Relaxed surfaces of ErZrNi (Pnma)

Miller indices refer to the conventional cell with roughly a = 6.7 Å, b = 4.6 Å, c = 8.1 Å. A slab's termination, or an adsorbate's site, needn't be the most stable one. Unless it was free, the lattice is the bulk crystal's, which may come from another functional.

A (101) slab (12 Er, 12 Ni and 12 Zr atoms), relaxed in r2SCAN+rVV10:
36
Lattice="4.606 0 0 0 10.3046 0 0 0 29.0914" pbc="T T F"
Er 3.454 9.458 7.659
Er 1.151 4.915 7.794
Zr 3.454 2.404 8.185
Ni 1.151 7.461 8.212
Ni 1.151 1.139 8.566
Zr 3.454 6.741 9.297
Ni 3.454 4.163 9.902
Zr 1.151 9.17 9.864
Zr 1.151 2.859 10.388
Er 3.454 0.803 11.02
Ni 3.454 8.451 11.102
Er 1.151 6.134 11.282
Er 3.454 3.949 12.599
Ni 1.151 1.764 12.852
Er 1.151 9.413 13.071
Zr 3.454 7.19 13.375
Ni 1.151 5.865 13.902
Zr 3.454 1.114 14.349
Zr 1.151 3.392 14.742
Ni 3.454 8.945 15.19
Zr 1.151 7.619 15.717
Er 3.454 5.397 16.021
Ni 3.454 2.741 16.239
Er 1.151 0.556 16.492
Er 3.454 8.675 17.809
Ni 1.151 6.358 17.989
Er 1.151 3.702 18.072
Zr 3.454 1.646 18.703
Ni 1.151 0.343 19.189
Zr 3.454 5.64 19.227
Zr 1.151 8.069 19.794
Ni 3.454 3.366 20.525
Zr 1.151 2.101 20.907
Ni 3.454 7.348 20.879
Er 3.454 9.895 21.298
Er 1.151 5.352 21.433

A (001) slab (8 Er, 8 Ni and 8 Zr atoms), relaxed in r2SCAN+rVV10:
24
Lattice="4.606 0 0 0 6.8135 0 0 0 29.5305" pbc="T T F"
Er 3.454 0.199 7.621
Zr 1.151 4.272 8.286
Ni 1.151 1.863 8.555
Ni 3.454 5.04 9.501
Zr 3.454 2.497 9.75
Er 1.151 0.072 10.292
Er 1.151 3.521 11.529
Ni 3.454 1.46 12.162
Zr 3.454 5.784 12.172
Zr 1.151 0.919 13.527
Ni 1.151 5.249 13.515
Er 3.454 3.196 14.146
Er 3.454 6.603 15.384
Ni 1.151 1.843 16.016
Zr 1.151 4.326 16.003
Zr 3.454 2.377 17.359
Ni 3.454 4.867 17.368
Er 1.151 0.114 18.001
Er 1.151 3.479 19.238
Zr 3.454 5.904 19.78
Ni 3.454 1.634 20.03
Ni 1.151 5.269 20.976
Zr 1.151 0.865 21.245
Er 3.454 3.606 21.909

A (112) slab (16 Er, 16 Ni and 16 Zr atoms), relaxed in r2SCAN+rVV10:
48
Lattice="8.2243 0 0 -3.0651 10.863 0 0 0 25.0432" pbc="T T F"
Zr -0.649 5.468 7.772
Er 2.875 2.515 8.022
Ni 5.864 3.48 8.223
Er 1.785 7.631 8.244
Ni 0.706 0.375 8.277
Zr 5.187 8.678 8.295
Er 5.909 0.283 8.478
Er 4.455 5.549 8.787
Zr -0.216 10.134 8.841
Ni 1.44 4.692 8.978
Zr -0.252 2.568 9.071
Ni -1.096 7.521 9.249
Ni 3.291 8.523 10.209
Zr 5.094 2.849 10.53
Ni 3.479 0.749 10.811
Er -0.822 5.072 10.945
Er -2.585 10.685 10.851
Zr 2.416 6.042 11.046
Zr 5.322 7.555 11.339
Er 1.987 2.887 11.419
Er 0.283 8.408 11.434
Ni 7.245 1.95 11.555
Zr 2.491 10.637 11.699
Ni 4.482 5.041 11.952
Ni 0.677 5.822 13.091
Zr 2.668 0.226 13.344
Ni -2.085 8.913 13.488
Er 4.876 2.455 13.609
Er 3.172 7.976 13.624
Zr -0.163 3.308 13.704
Zr 2.743 4.821 13.997
Er 5.981 5.791 14.098
Er 7.744 0.178 14.193
Ni 1.68 10.114 14.232
Zr 0.065 8.014 14.513
Ni 1.868 2.34 14.834
Ni 6.256 3.342 15.794
Zr 5.411 8.295 15.972
Ni 3.719 6.171 16.065
Zr 5.375 0.729 16.202
Er 0.704 5.314 16.256
Er -0.75 10.58 16.566
Zr -0.028 2.185 16.749
Er 3.374 3.232 16.8
Ni -0.704 7.383 16.821
Ni 4.453 10.488 16.766
Er 2.284 8.348 17.021
Zr 5.808 5.395 17.271
